Relaxed structures: Ni2In with Au on 5 of 16 Ni sites and Pb on 1 of 8 In sites

The cell and atoms relaxed within their starting symmetry. The learned potential PET-MAD chose the sites of any additives.

The crystal (Au5In7Ni11Pb), relaxed in r2SCAN:
{"group": "Cm", "cell": {"a": 10.823, "b": 8.699, "c": 9.255, "beta": 123.62}, "sites": [["Au", "2a", 0.0147, 0.5, 0.0098], ["Au", "2a", 0.2526, 0, 0.9997], ["Au", "2a", 0.4949, 0.5, 0.9998], ["Au", "4b", 0.251, 0.2482, 0.4958], ["In", "2a", 0.1657, 0, 0.6522], ["In", "2a", 0.3238, 0.5, 0.3322], ["In", "2a", 0.3286, 0, 0.345], ["In", "4b", 0.0585, 0.2534, 0.829], ["In", "4b", 0.4399, 0.2552, 0.1712], ["Ni", "2a", 0.0762, 0.5, 0.3411], ["Ni", "2a", 0.0778, 0, 0.3335], ["Ni", "2a", 0.2541, 0.5, 0.0048], ["Ni", "2a", 0.4159, 0, 0.6693], ["Ni", "2a", 0.4217, 0.5, 0.6597], ["Ni", "4b", 0.19, 0.2468, 0.1683], ["Ni", "4b", 0.3106, 0.2448, 0.8299], ["Ni", "4b", 0.4999, 0.2516, 0.4972], ["Pb", "2a", 0.1744, 0.5, 0.6699]]}
